Relaxed structures from a DFT study of interstitial N at the coincidence interface of Al3Sc(111) with N-terminated TiN(111)

They can include metastable forms and reference structures, such as a clean host or a free molecule. Learned potentials proposed many of the starting structures, and made any amorphous part.

A periodic cell (Al54N49Sc18Ti36), relaxed in r2SCAN with the first 36 atoms held:
157
Lattice="8.6688 5.0049 0 -8.6688 5.0049 0 2.8896 -1.6683 21.8474" pbc="T T T"
Ti 1.438 -0.829 17.757
Ti -2.889 1.67 17.79
Ti -0.014 1.67 17.79
Ti 2.89 1.67 17.79
Ti 5.765 1.67 17.79
Ti -4.341 4.185 17.79
Ti -1.451 4.177 17.757
Ti 1.438 4.185 17.79
Ti 4.328 4.176 17.757
Ti 7.218 4.185 17.79
Ti 0.001 6.675 17.79
Ti 2.876 6.675 17.79
N 0.024 -0.012 19.089
N 2.853 -0.012 19.089
N -1.451 2.543 19.089
N 4.328 2.543 19.089
N -2.866 4.993 19.089
N -0.037 4.993 19.089
N 2.913 4.993 19.089
N 5.742 4.993 19.089
N 1.438 7.548 19.089
N -4.341 2.508 19.23
N 1.438 2.508 19.23
N 7.218 2.508 19.23
Al 1.438 0.788 20.223
Al -5.83 3.368 20.223
Al -2.852 3.368 20.223
Al -0.051 3.368 20.223
Al 2.928 3.368 20.223
Al 5.728 3.368 20.223
Al 8.707 3.368 20.223
Al -1.451 5.793 20.223
Al 4.328 5.793 20.223
Sc -1.451 0.84 20.412
Sc 4.328 0.84 20.412
Sc 1.438 5.845 20.412
Sc -1.452 0.841 0.815
Al 1.439 0.828 0.828
Al -5.795 3.352 0.829
Al -2.887 3.35 0.833
Al -0.019 3.354 0.821
Al 2.896 3.352 0.827
Al 5.763 3.352 0.826
Sc -4.339 5.847 0.815
Al -1.448 5.836 0.83
Sc 1.442 5.85 0.815
Al 4.331 5.836 0.83
Al 0.006 8.356 0.83
Al -2.889 1.672 3.196
Al -0.015 1.673 3.171
Al 2.898 1.671 3.18
Sc -7.227 4.184 3.178
Al -4.333 4.179 3.191
Sc -1.445 4.177 3.171
Al 1.439 4.191 3.171
Sc 4.33 4.177 3.174
Al 7.219 4.179 3.197
Al -2.888 6.678 3.189
Al 0.005 6.682 3.199
Al 2.888 6.688 3.193
Al -0.015 0.017 5.527
Al -1.454 2.505 5.543
Sc 1.41 2.532 5.479
Al 4.323 2.509 5.549
Al -2.89 5.014 5.527
Al 0.002 5.026 5.542
Al 2.873 5.031 5.518
Sc -4.332 2.512 5.572
Al -5.782 5.031 5.558
Al 5.783 5.008 5.55
Sc -1.441 7.516 5.569
Al 1.453 7.521 5.55
Al 2.885 3.356 7.818
Sc -1.406 0.84 7.938
Al 1.459 0.872 7.85
Al -5.762 3.328 7.93
Al -2.871 3.309 7.91
Al 0.02 3.339 7.908
Al 5.815 3.352 7.923
Sc -4.269 5.825 7.931
Sc 1.463 5.831 7.936
Al -1.402 5.85 7.91
Al 4.352 5.851 7.934
Al 0.006 8.338 7.928
N 2.771 1.796 8.882
Sc -1.471 4.19 10.182
Sc 4.344 4.188 10.209
Sc 1.432 9.156 10.218
Al -2.857 1.651 10.381
Al -0.097 1.672 10.404
Al -4.312 4.171 10.406
Al 7.227 4.238 10.39
Al 1.393 4.259 10.403
Al 2.843 6.641 10.389
Al -2.874 6.66 10.41
Al 0.035 6.658 10.384
Al 2.899 1.667 10.64
N 1.405 2.53 11.401
N 7.23 2.521 11.395
N 4.327 7.502 11.398
N -0.034 0.032 11.529
N 2.926 0.01 11.491
N -1.464 2.483 11.534
N 4.349 2.471 11.497
N 0.012 5.038 11.534
N 2.847 5.021 11.525
N 5.799 5.027 11.518
N 1.44 7.482 11.524
N -2.929 5.03 11.557
Ti -2.883 3.345 12.835
Ti -0.021 3.349 12.832
Ti 5.766 3.341 12.835
Ti 8.662 3.348 12.833
Ti -5.788 3.35 12.835
Ti -1.447 5.833 12.836
Ti 4.324 5.84 12.831
Ti 1.417 0.82 12.859
Ti 4.342 0.831 12.885
Ti 2.891 3.371 12.858
Ti 7.211 5.838 12.862
Ti 1.442 5.853 12.862
N -2.902 1.677 14.067
N -0.007 1.68 14.07
N 2.875 1.678 14.07
N 5.78 1.679 14.073
N -4.342 4.167 14.074
N -1.454 4.178 14.06
N 1.434 4.174 14.07
N 4.33 4.18 14.059
N 7.215 4.171 14.07
N 10.105 4.173 14.059
N -0.013 6.683 14.068
N 2.887 6.684 14.068
Ti -0.007 0.007 15.314
Ti 2.882 0.008 15.318
Ti -4.345 2.508 15.312
Ti -1.45 2.508 15.316
Ti 1.44 2.507 15.315
Ti 4.325 2.509 15.316
Ti 7.217 2.512 15.314
Ti -2.899 5.013 15.311
Ti -0.005 5.01 15.315
Ti 2.882 5.01 15.316
Ti 5.769 5.009 15.309
Ti 1.438 7.517 15.309
N -1.453 0.839 16.57
N 1.438 0.847 16.558
N 4.327 0.841 16.572
N -5.78 3.339 16.557
N -2.903 3.339 16.555
N 0 3.339 16.557
N 2.877 3.34 16.558
N 5.778 3.34 16.557
N 8.657 3.339 16.557
N 1.438 5.847 16.57
N -1.451 5.853 16.555
N 4.329 5.853 16.556

A periodic cell (Al54N49Sc18Ti36), relaxed in r2SCAN with the first 36 atoms held:
157
Lattice="8.6688 5.0049 0 -8.6688 5.0049 0 2.8896 -1.6683 21.8474" pbc="T T T"
Ti 1.438 -0.829 17.757
Ti -2.889 1.67 17.79
Ti -0.014 1.67 17.79
Ti 2.89 1.67 17.79
Ti 5.765 1.67 17.79
Ti -4.341 4.185 17.79
Ti -1.451 4.177 17.757
Ti 1.438 4.185 17.79
Ti 4.328 4.176 17.757
Ti 7.218 4.185 17.79
Ti 0.001 6.675 17.79
Ti 2.876 6.675 17.79
N 0.024 -0.012 19.089
N 2.853 -0.012 19.089
N -1.451 2.543 19.089
N 4.328 2.543 19.089
N -2.866 4.993 19.089
N -0.037 4.993 19.089
N 2.913 4.993 19.089
N 5.742 4.993 19.089
N 1.438 7.548 19.089
N -4.341 2.508 19.23
N 1.438 2.508 19.23
N 7.218 2.508 19.23
Al 1.438 0.788 20.223
Al -5.83 3.368 20.223
Al -2.852 3.368 20.223
Al -0.051 3.368 20.223
Al 2.928 3.368 20.223
Al 5.728 3.368 20.223
Al 8.707 3.368 20.223
Al -1.451 5.793 20.223
Al 4.328 5.793 20.223
Sc -1.451 0.84 20.412
Sc 4.328 0.84 20.412
Sc 1.438 5.845 20.412
Al 1.425 0.814 0.832
Al -2.902 3.335 0.834
Al -0.029 3.333 0.83
Al 2.877 3.333 0.84
Al 5.747 3.336 0.833
Sc -4.356 5.83 0.821
Al -1.466 5.823 0.828
Sc 1.419 5.829 0.819
Al 4.31 5.819 0.83
Sc 7.202 5.832 0.818
Al -0.01 8.342 0.839
Al 2.857 8.339 0.831
Al -0.03 1.646 3.2
Al 2.864 1.648 3.206
Al -4.363 4.16 3.2
Sc -1.475 4.158 3.169
Al 1.408 4.154 3.208
Sc 4.294 4.155 3.184
Al 7.194 4.157 3.195
Al 2.848 6.649 3.193
Al -2.926 6.659 3.197
Al -0.025 6.653 3.202
Al 5.75 6.651 3.194
Sc 1.422 9.157 3.185
Al -1.492 2.46 5.505
Al -2.919 4.983 5.541
Al 5.731 4.97 5.537
Al 8.632 4.97 5.538
Sc 1.396 2.472 5.595
Al 4.295 2.468 5.555
Al -5.807 4.981 5.561
Al -0.07 4.968 5.563
Al 2.823 4.973 5.56
Sc -1.481 7.491 5.566
Al 1.401 7.469 5.559
Sc 4.283 7.471 5.553
Al -2.988 3.343 7.83
Al 1.401 0.836 7.94
Al 5.735 3.273 7.917
Sc 7.165 5.715 7.903
Al 4.262 5.813 7.906
Al -1.497 5.867 7.903
Al -0.025 8.285 7.925
Al 2.858 8.289 7.949
Al -0.044 3.255 7.971
Al 2.855 3.303 7.951
Sc -4.381 5.803 7.953
Sc 1.373 5.778 7.951
N -1.659 2.577 8.945
Sc -7.262 4.201 10.203
Sc -1.456 4.22 10.228
Sc 4.345 4.209 10.193
Al -2.807 1.653 10.381
Al -0.032 1.671 10.422
Al 2.919 1.679 10.399
Al 1.442 4.234 10.406
Al 7.218 4.196 10.402
Al -4.379 4.276 10.405
Al -2.957 6.667 10.397
Al 0.052 6.663 10.407
Al 2.852 6.673 10.37
N -4.306 2.534 11.331
N 1.448 2.527 11.423
N 7.219 2.503 11.389
N 2.902 0.043 11.535
N -1.426 2.473 11.547
N 4.328 2.49 11.529
N -2.932 5.046 11.539
N 2.863 5.047 11.526
N 5.822 5.041 11.542
N 1.45 7.491 11.522
N -0.043 0.031 11.552
N 0.032 5.043 11.551
Ti 1.442 0.837 12.835
Ti -2.888 3.349 12.824
Ti -5.787 3.355 12.825
Ti -0.001 3.35 12.845
Ti 2.901 3.362 12.835
Ti 5.769 3.355 12.829
Ti 8.676 3.351 12.835
Ti -1.447 5.845 12.843
Ti 4.339 5.848 12.82
Ti 4.325 0.851 12.869
Ti 7.224 5.833 12.879
Ti 1.455 5.855 12.863
N 1.445 -0.826 14.054
N -2.897 1.684 14.066
N 0.003 1.683 14.073
N 2.879 1.685 14.07
N 5.779 1.685 14.067
N -4.337 4.176 14.064
N -1.45 4.18 14.053
N 1.444 4.178 14.069
N 4.334 4.187 14.053
N 7.222 4.167 14.074
N -0.006 6.687 14.067
N 2.898 6.691 14.064
Ti -0.003 0.011 15.317
Ti 2.889 0.008 15.313
Ti -4.339 2.514 15.31
Ti -1.449 2.514 15.312
Ti 1.444 2.513 15.317
Ti 4.331 2.512 15.313
Ti 7.22 2.511 15.316
Ti -2.893 5.014 15.31
Ti -0.003 5.016 15.312
Ti 2.886 5.016 15.309
Ti 5.775 5.016 15.311
Ti 1.443 7.516 15.31
N -1.45 0.843 16.57
N 1.442 0.849 16.556
N 4.33 0.842 16.569
N -5.778 3.341 16.555
N -2.901 3.341 16.556
N 0.001 3.341 16.556
N 2.881 3.343 16.556
N 5.78 3.342 16.556
N 8.659 3.34 16.555
N 1.441 5.847 16.57
N -1.45 5.853 16.555
N 4.33 5.855 16.555

A periodic cell (Al54N49Sc18Ti36), relaxed in r2SCAN with the first 36 atoms held:
157
Lattice="8.6688 5.0049 0 -8.6688 5.0049 0 2.8896 -1.6683 21.8474" pbc="T T T"
Ti 1.438 -0.829 17.757
Ti -2.889 1.67 17.79
Ti -0.014 1.67 17.79
Ti 2.89 1.67 17.79
Ti 5.765 1.67 17.79
Ti -4.341 4.185 17.79
Ti -1.451 4.177 17.757
Ti 1.438 4.185 17.79
Ti 4.328 4.176 17.757
Ti 7.218 4.185 17.79
Ti 0.001 6.675 17.79
Ti 2.876 6.675 17.79
N 0.024 -0.012 19.089
N 2.853 -0.012 19.089
N -1.451 2.543 19.089
N 4.328 2.543 19.089
N -2.866 4.993 19.089
N -0.037 4.993 19.089
N 2.913 4.993 19.089
N 5.742 4.993 19.089
N 1.438 7.548 19.089
N -4.341 2.508 19.23
N 1.438 2.508 19.23
N 7.218 2.508 19.23
Al 1.438 0.788 20.223
Al -5.83 3.368 20.223
Al -2.852 3.368 20.223
Al -0.051 3.368 20.223
Al 2.928 3.368 20.223
Al 5.728 3.368 20.223
Al 8.707 3.368 20.223
Al -1.451 5.793 20.223
Al 4.328 5.793 20.223
Sc -1.451 0.84 20.412
Sc 4.328 0.84 20.412
Sc 1.438 5.845 20.412
Sc -1.452 0.841 0.816
Al 1.438 0.83 0.824
Al -5.796 3.349 0.823
Al -2.887 3.35 0.824
Al -0.014 3.348 0.823
Al 2.891 3.35 0.825
Al 5.764 3.35 0.824
Sc -4.341 5.847 0.807
Al -1.45 5.836 0.825
Sc 1.437 5.846 0.817
Al 4.328 5.838 0.824
Al 0 8.352 0.825
Al -2.891 1.678 3.192
Al -0.007 1.669 3.191
Al 2.881 1.677 3.171
Al -4.342 4.175 3.171
Sc -1.437 4.169 3.153
Al 1.442 4.181 3.193
Sc 4.328 4.193 3.152
Al 7.213 4.181 3.192
Al -2.895 6.681 3.171
Al -0.006 6.674 3.192
Al 2.878 6.684 3.191
Sc 1.423 9.174 3.153
Al -1.445 2.505 5.543
Al 4.328 2.551 5.461
Al -5.821 4.992 5.465
Al -2.861 4.991 5.465
Al 0.002 5.009 5.545
Al 2.881 5.021 5.543
Al 5.773 5.022 5.543
Al 8.654 5.01 5.543
Al 1.432 7.511 5.545
Sc -4.34 2.52 5.56
Sc 1.446 2.506 5.56
Sc -1.459 7.511 5.56
Sc -4.339 5.85 7.692
Sc -1.45 0.842 7.922
Al 1.419 0.847 7.918
Al -2.89 3.326 7.918
Al 0.007 3.337 7.911
Al 2.869 3.359 7.921
Al 5.788 3.36 7.923
Sc 1.438 5.849 7.922
Al -1.431 5.852 7.92
Al 4.329 5.864 7.911
Al -0.018 8.343 7.909
Al 2.878 8.332 7.919
N -4.342 5.847 9.587
Sc -1.416 4.159 10.222
Sc 4.328 4.222 10.221
Sc 1.404 9.165 10.221
Al -0.029 1.642 10.39
Al -2.855 1.675 10.39
Al 2.914 1.659 10.426
Al -4.342 4.215 10.427
Al 1.457 4.217 10.39
Al 7.198 4.217 10.39
Al 0.017 6.647 10.391
Al -2.927 6.664 10.425
Al 2.842 6.681 10.39
N -4.341 2.506 11.427
N 1.433 2.516 11.426
N 7.223 2.516 11.425
N -1.444 2.469 11.536
N 0.035 5.03 11.536
N 2.849 5.041 11.537
N 5.807 5.041 11.537
N 8.622 5.03 11.537
N 1.433 7.474 11.537
N 2.877 0.005 11.565
N 4.328 2.519 11.563
N -2.89 5.01 11.565
Ti 1.434 0.832 12.841
Ti -2.885 3.345 12.84
Ti -0.009 3.345 12.842
Ti 8.666 3.346 12.84
Ti 2.89 3.352 12.839
Ti 5.767 3.352 12.84
Ti -1.447 5.836 12.84
Ti 4.328 5.842 12.842
Ti 2.873 8.35 12.841
Ti -1.452 0.841 12.863
Ti 4.327 0.841 12.876
Ti 1.438 5.847 12.864
N 1.436 -0.828 14.06
N -2.901 1.676 14.075
N -0.003 1.679 14.074
N 2.876 1.679 14.07
N 5.78 1.679 14.069
N -4.341 4.169 14.07
N -1.449 4.177 14.061
N 1.437 4.173 14.075
N 4.328 4.18 14.06
N 7.218 4.173 14.074
N -0.011 6.684 14.074
N 2.888 6.682 14.074
Ti -0.008 0.007 15.317
Ti 2.884 0.007 15.315
Ti -4.341 2.509 15.316
Ti -1.452 2.507 15.316
Ti 1.439 2.51 15.316
Ti 4.328 2.509 15.315
Ti 7.217 2.509 15.316
Ti -2.897 5.012 15.315
Ti -0.005 5.013 15.316
Ti 2.882 5.012 15.315
Ti 5.775 5.012 15.316
Ti 1.438 7.513 15.316
N -1.451 0.841 16.573
N 1.438 0.847 16.558
N 4.328 0.84 16.571
N -5.78 3.34 16.558
N -2.901 3.34 16.558
N 0 3.34 16.558
N 2.878 3.34 16.558
N 5.778 3.34 16.558
N 8.657 3.339 16.558
N 1.439 5.845 16.573
N -1.451 5.852 16.558
N 4.328 5.853 16.557

A periodic cell (Al54N49Sc18Ti36), relaxed in r2SCAN with the first 36 atoms held:
157
Lattice="8.6688 5.0049 0 -8.6688 5.0049 0 2.8896 -1.6683 21.8474" pbc="T T T"
Ti 1.438 -0.829 17.757
Ti -2.889 1.67 17.79
Ti -0.014 1.67 17.79
Ti 2.89 1.67 17.79
Ti 5.765 1.67 17.79
Ti -4.341 4.185 17.79
Ti -1.451 4.177 17.757
Ti 1.438 4.185 17.79
Ti 4.328 4.176 17.757
Ti 7.218 4.185 17.79
Ti 0.001 6.675 17.79
Ti 2.876 6.675 17.79
N 0.024 -0.012 19.089
N 2.853 -0.012 19.089
N -1.451 2.543 19.089
N 4.328 2.543 19.089
N -2.866 4.993 19.089
N -0.037 4.993 19.089
N 2.913 4.993 19.089
N 5.742 4.993 19.089
N 1.438 7.548 19.089
N -4.341 2.508 19.23
N 1.438 2.508 19.23
N 7.218 2.508 19.23
Al 1.438 0.788 20.223
Al -5.83 3.368 20.223
Al -2.852 3.368 20.223
Al -0.051 3.368 20.223
Al 2.928 3.368 20.223
Al 5.728 3.368 20.223
Al 8.707 3.368 20.223
Al -1.451 5.793 20.223
Al 4.328 5.793 20.223
Sc -1.451 0.84 20.412
Sc 4.328 0.84 20.412
Sc 1.438 5.845 20.412
Al 1.42 0.819 0.84
Al -2.904 3.341 0.844
Al -0.037 3.343 0.831
Al 2.876 3.339 0.844
Al 5.748 3.339 0.831
Sc -4.359 5.836 0.824
Al -1.469 5.83 0.834
Sc 1.419 5.839 0.817
Al 4.311 5.822 0.831
Sc 7.2 5.835 0.817
Al -0.011 8.348 0.845
Al 2.854 8.345 0.838
Al -0.037 1.661 3.19
Al 2.854 1.66 3.208
Al -4.368 4.162 3.209
Sc -1.485 4.172 3.189
Al 1.408 4.183 3.189
Sc 4.307 4.152 3.187
Al 7.202 4.168 3.204
Al -2.923 6.665 3.206
Al -0.023 6.674 3.204
Al 2.855 6.661 3.191
Al 5.762 6.653 3.189
Sc 1.426 9.175 3.224
Al -1.485 2.485 5.538
Sc 1.374 2.558 5.534
Al -0.039 5.016 5.543
Al 2.845 4.996 5.539
Al 5.759 4.984 5.542
Sc 4.336 7.438 5.534
Al 4.268 2.46 5.573
Al -2.971 4.988 5.573
Al 8.607 5.025 5.562
Sc -1.484 7.498 5.578
Al 1.423 7.463 5.561
Al -5.902 4.947 5.744
N -6.196 4.778 7.673
Al -2.903 3.315 7.919
Al 5.752 3.314 7.936
Al -0.076 3.4 7.888
Al 2.854 3.355 7.919
Al -1.488 5.845 7.936
Sc 1.403 5.819 7.939
Al 4.342 5.761 7.888
Sc 7.176 5.833 7.94
Al -0.104 8.292 7.922
Al 1.296 1.118 8.002
Sc -4.386 5.821 7.997
Al 3.047 8.09 7.998
Sc -7.146 4.228 10.081
Sc -1.443 4.182 10.219
Sc 4.334 4.186 10.219
Al -2.834 1.645 10.402
Al -0.019 1.645 10.398
Al 2.907 1.68 10.445
Al -4.327 4.2 10.445
Al 1.442 4.25 10.402
Al 7.243 4.241 10.396
Al -2.924 6.666 10.398
Al 0.059 6.673 10.395
Al 2.85 6.687 10.398
N -4.318 2.498 11.428
N 1.437 2.539 11.428
N 7.232 2.521 11.376
N -0.01 0.022 11.508
N -1.436 2.477 11.531
N 4.334 2.478 11.529
N -2.923 5.036 11.53
N 0.028 5.042 11.529
N 2.86 5.045 11.531
N 5.814 5.03 11.529
N 1.449 7.508 11.506
N 2.92 0.03 11.552
Ti 1.439 0.829 12.829
Ti -2.877 3.345 12.838
Ti -5.796 3.352 12.829
Ti -0.006 3.355 12.836
Ti 2.894 3.36 12.838
Ti 5.776 3.354 12.833
Ti 8.686 3.357 12.808
Ti -1.442 5.844 12.833
Ti 4.339 5.841 12.836
Ti -1.449 0.85 12.861
Ti 4.334 0.845 12.869
Ti 1.446 5.846 12.861
N 1.442 -0.825 14.05
N -2.895 1.68 14.07
N 0.005 1.681 14.065
N 2.881 1.681 14.067
N 5.784 1.682 14.066
N -4.337 4.173 14.068
N -1.447 4.184 14.055
N 1.443 4.177 14.071
N 4.335 4.18 14.055
N 7.227 4.173 14.059
N -0.005 6.692 14.058
N 2.893 6.688 14.065
Ti -0.003 0.006 15.307
Ti 2.886 0.009 15.313
Ti -4.334 2.512 15.31
Ti -1.446 2.512 15.314
Ti 1.443 2.514 15.31
Ti 4.334 2.513 15.31
Ti 7.221 2.511 15.308
Ti -2.89 5.016 15.311
Ti -0.003 5.016 15.309
Ti 2.888 5.016 15.314
Ti 5.778 5.013 15.31
Ti 1.439 7.518 15.308
N -1.448 0.841 16.568
N 1.439 0.85 16.553
N 4.33 0.842 16.569
N -5.778 3.339 16.554
N -2.899 3.342 16.555
N 0.002 3.342 16.555
N 2.88 3.341 16.555
N 5.782 3.341 16.555
N 8.658 3.341 16.555
N 1.441 5.848 16.568
N -1.448 5.855 16.555
N 4.332 5.854 16.556

A periodic cell (Al54N49Sc18Ti36), relaxed in r2SCAN with the first 36 atoms held:
157
Lattice="8.6688 5.0049 0 -8.6688 5.0049 0 2.8896 -1.6683 21.8474" pbc="T T T"
Ti 1.438 -0.829 17.757
Ti -2.889 1.67 17.79
Ti -0.014 1.67 17.79
Ti 2.89 1.67 17.79
Ti 5.765 1.67 17.79
Ti -4.341 4.185 17.79
Ti -1.451 4.177 17.757
Ti 1.438 4.185 17.79
Ti 4.328 4.176 17.757
Ti 7.218 4.185 17.79
Ti 0.001 6.675 17.79
Ti 2.876 6.675 17.79
N 0.024 -0.012 19.089
N 2.853 -0.012 19.089
N -1.451 2.543 19.089
N 4.328 2.543 19.089
N -2.866 4.993 19.089
N -0.037 4.993 19.089
N 2.913 4.993 19.089
N 5.742 4.993 19.089
N 1.438 7.548 19.089
N -4.341 2.508 19.23
N 1.438 2.508 19.23
N 7.218 2.508 19.23
Al 1.438 0.788 20.223
Al -5.83 3.368 20.223
Al -2.852 3.368 20.223
Al -0.051 3.368 20.223
Al 2.928 3.368 20.223
Al 5.728 3.368 20.223
Al 8.707 3.368 20.223
Al -1.451 5.793 20.223
Al 4.328 5.793 20.223
Sc -1.451 0.84 20.412
Sc 4.328 0.84 20.412
Sc 1.438 5.845 20.412
Sc -1.445 0.838 0.812
Al 1.444 0.825 0.829
Al 2.895 3.35 0.836
Al -5.794 3.35 0.829
Al -2.882 3.351 0.817
Al -0.014 3.354 0.817
Al 5.761 3.357 0.828
Al -1.445 5.833 0.818
Sc 1.44 5.846 0.812
Al 4.331 5.836 0.831
Sc -4.34 5.852 0.811
Al 0.005 8.356 0.837
Sc -1.413 4.198 3.112
Al -2.873 1.68 3.184
Al 0.008 1.683 3.172
Al 2.893 1.672 3.205
Sc -7.226 4.182 3.188
Al -4.326 4.194 3.185
Al 1.456 4.184 3.196
Sc 4.336 4.178 3.189
Al 7.222 4.186 3.206
Al -2.882 6.686 3.172
Al 0.009 6.69 3.195
Al 2.873 6.673 3.183
Al -1.384 2.413 5.476
Al 0.016 5.026 5.549
Al 2.861 5.012 5.549
Al -2.946 5.114 5.479
Al 1.426 7.495 5.55
Sc 1.431 2.514 5.585
Al 4.317 2.521 5.58
Al -5.785 5.027 5.574
Al 5.787 5.004 5.573
Al 8.669 4.994 5.581
Sc -1.452 7.507 5.585
Sc 4.323 7.512 5.572
N -2.652 3.479 6.256
Al 1.438 0.854 7.948
Al -5.788 3.348 7.947
Al 2.862 3.343 7.943
Sc 1.427 5.838 7.949
Al 4.331 5.843 7.945
Al -0.014 8.33 7.941
Al 0.014 3.332 7.965
Al 5.782 3.336 7.95
Sc 7.244 5.79 7.992
Sc -4.376 5.896 7.993
Al -1.453 5.873 7.966
Al -2.957 3.308 8.058
Sc -7.235 4.181 10.226
Sc -1.454 4.181 10.21
Sc 4.325 4.177 10.226
Al -2.85 1.648 10.412
Al 2.933 1.649 10.415
Al -0.051 1.655 10.412
Al -4.343 4.235 10.412
Al 1.429 4.225 10.406
Al 7.217 4.237 10.416
Al -2.938 6.655 10.412
Al 0.027 6.652 10.405
Al 2.839 6.658 10.4
N -4.343 2.512 11.402
N 1.443 2.511 11.402
N 7.218 2.518 11.403
N 2.911 0.026 11.549
N -1.451 2.475 11.545
N 4.329 2.478 11.549
N -2.928 5.033 11.547
N 0.024 5.032 11.543
N 2.849 5.031 11.536
N 5.8 5.031 11.549
N 1.435 7.48 11.536
N -0.037 0.028 11.55
Ti 1.438 0.833 12.84
Ti -5.792 3.348 12.838
Ti -2.891 3.348 12.837
Ti -0.016 3.35 12.837
Ti 2.891 3.349 12.842
Ti 5.765 3.349 12.84
Ti 8.67 3.348 12.841
Ti -1.452 5.837 12.837
Ti 4.326 5.84 12.839
Ti -1.454 0.843 12.875
Ti 4.327 0.84 12.874
Ti 1.441 5.85 12.867
N 1.438 -0.828 14.06
N -2.903 1.679 14.073
N -0.001 1.679 14.073
N 2.877 1.68 14.074
N 5.778 1.679 14.073
N -4.342 4.171 14.074
N -1.452 4.178 14.058
N 1.437 4.172 14.071
N 4.327 4.179 14.06
N 7.217 4.171 14.074
N -0.013 6.684 14.071
N 2.887 6.683 14.073
Ti -0.007 0.007 15.316
Ti 2.882 0.007 15.315
Ti -4.342 2.509 15.313
Ti -1.451 2.51 15.316
Ti 1.439 2.51 15.316
Ti 4.327 2.51 15.317
Ti 7.217 2.51 15.316
Ti -2.896 5.012 15.316
Ti -0.005 5.013 15.313
Ti 2.882 5.012 15.317
Ti 5.772 5.011 15.316
Ti 1.438 7.514 15.316
N -1.451 0.841 16.572
N 1.438 0.848 16.557
N 4.328 0.84 16.572
N -5.78 3.34 16.557
N -2.902 3.34 16.558
N -0.001 3.341 16.557
N 2.877 3.34 16.558
N 5.779 3.34 16.558
N 8.657 3.34 16.558
N 1.438 5.846 16.572
N -1.451 5.853 16.557
N 4.328 5.853 16.558

A periodic cell (Al54N49Sc18Ti36), relaxed in r2SCAN with the first 36 atoms held:
157
Lattice="8.6688 5.0049 0 -8.6688 5.0049 0 2.8896 -1.6683 21.8474" pbc="T T T"
Ti 1.438 -0.829 17.757
Ti -2.889 1.67 17.79
Ti -0.014 1.67 17.79
Ti 2.89 1.67 17.79
Ti 5.765 1.67 17.79
Ti -4.341 4.185 17.79
Ti -1.451 4.177 17.757
Ti 1.438 4.185 17.79
Ti 4.328 4.176 17.757
Ti 7.218 4.185 17.79
Ti 0.001 6.675 17.79
Ti 2.876 6.675 17.79
N 0.024 -0.012 19.089
N 2.853 -0.012 19.089
N -1.451 2.543 19.089
N 4.328 2.543 19.089
N -2.866 4.993 19.089
N -0.037 4.993 19.089
N 2.913 4.993 19.089
N 5.742 4.993 19.089
N 1.438 7.548 19.089
N -4.341 2.508 19.23
N 1.438 2.508 19.23
N 7.218 2.508 19.23
Al 1.438 0.788 20.223
Al -5.83 3.368 20.223
Al -2.852 3.368 20.223
Al -0.051 3.368 20.223
Al 2.928 3.368 20.223
Al 5.728 3.368 20.223
Al 8.707 3.368 20.223
Al -1.451 5.793 20.223
Al 4.328 5.793 20.223
Sc -1.451 0.84 20.412
Sc 4.328 0.84 20.412
Sc 1.438 5.845 20.412
Al 1.444 0.82 0.828
Al -2.879 3.34 0.828
Al -0.014 3.343 0.828
Al 2.9 3.342 0.828
Al 5.765 3.341 0.827
Sc -4.337 5.836 0.811
Al -1.446 5.825 0.827
Sc 1.443 5.835 0.816
Al 4.334 5.826 0.828
Sc 7.223 5.837 0.813
Al 0.011 8.344 0.827
Al 2.876 8.344 0.828
Al -0.005 1.657 3.184
Al 2.901 1.658 3.18
Al -4.326 4.154 3.174
Sc -1.442 4.163 3.172
Al 1.448 4.169 3.185
Sc 4.338 4.165 3.174
Al 7.222 4.155 3.178
Al -2.894 6.659 3.187
Al 0.006 6.662 3.191
Al 2.889 6.662 3.191
Al 5.79 6.661 3.19
Sc 1.447 9.164 3.172
Al -1.437 2.492 5.545
Sc 1.453 2.497 5.52
Al 4.344 2.495 5.54
Al -5.717 4.988 5.494
Al -2.881 4.986 5.538
Al 0.016 4.994 5.542
Al 2.888 4.995 5.543
Al 5.792 4.99 5.546
Al 8.632 4.987 5.509
Sc -1.451 7.483 5.545
Al 1.451 7.486 5.547
Sc 4.353 7.484 5.549
Al 1.479 0.686 7.623
Al -2.887 3.304 7.914
Al 0.02 3.32 7.912
Al 2.886 3.308 7.906
Al 5.793 3.318 7.919
Sc -4.274 5.809 7.904
Al -1.43 5.82 7.9
Sc 1.455 5.801 7.946
Al 4.343 5.82 7.907
Sc 7.214 5.81 7.923
Al -0.023 8.279 7.886
Al 2.928 8.289 7.899
N 1.389 1.101 9.367
Sc -7.237 4.212 10.161
Sc -1.44 4.165 10.196
Sc 4.311 4.158 10.197
Al -2.838 1.647 10.391
Al 2.845 1.672 10.419
Al -4.339 4.233 10.399
Al 1.436 4.219 10.427
Al 7.208 4.23 10.406
Al -2.958 6.656 10.391
Al 0.045 6.656 10.402
Al 2.833 6.657 10.402
Al 0 1.675 10.457
N -4.34 2.512 11.374
N 7.215 2.51 11.374
N 2.918 0.025 11.545
N -1.45 2.477 11.549
N 4.319 2.473 11.542
N 1.435 2.567 11.536
N -2.93 5.033 11.53
N 0.02 5.039 11.539
N 2.853 5.038 11.541
N 5.8 5.032 11.53
N 1.436 7.481 11.537
N 8.619 5.025 11.562
Ti 1.437 0.828 12.849
Ti -5.794 3.354 12.831
Ti -2.892 3.354 12.83
Ti 2.898 3.358 12.849
Ti 5.765 3.351 12.832
Ti 8.665 3.352 12.833
Ti -1.458 5.845 12.825
Ti 4.329 5.843 12.826
Ti -1.458 0.851 12.873
Ti 4.325 0.853 12.864
Ti -0.025 3.362 12.854
Ti 1.436 5.844 12.875
N 1.437 -0.829 14.058
N -2.906 1.685 14.07
N -0.004 1.682 14.076
N 2.877 1.681 14.076
N 5.777 1.684 14.069
N -4.345 4.174 14.066
N -1.46 4.186 14.061
N 1.438 4.175 14.08
N 4.332 4.186 14.06
N 7.217 4.173 14.067
N -0.016 6.686 14.066
N 2.888 6.687 14.065
Ti -0.008 0.007 15.318
Ti 2.883 0.007 15.318
Ti -4.342 2.509 15.316
Ti -1.455 2.512 15.319
Ti 1.437 2.514 15.314
Ti 4.329 2.512 15.317
Ti 7.216 2.509 15.317
Ti -2.896 5.013 15.306
Ti -0.011 5.02 15.321
Ti 2.885 5.019 15.321
Ti 5.77 5.013 15.309
Ti 1.437 7.52 15.306
N -1.452 0.84 16.571
N 1.438 0.849 16.557
N 4.328 0.841 16.571
N -5.78 3.34 16.557
N -2.904 3.343 16.557
N -0.002 3.342 16.558
N 2.878 3.342 16.558
N 5.78 3.342 16.557
N 8.656 3.339 16.557
N 1.438 5.849 16.571
N -1.455 5.854 16.559
N 4.331 5.854 16.558
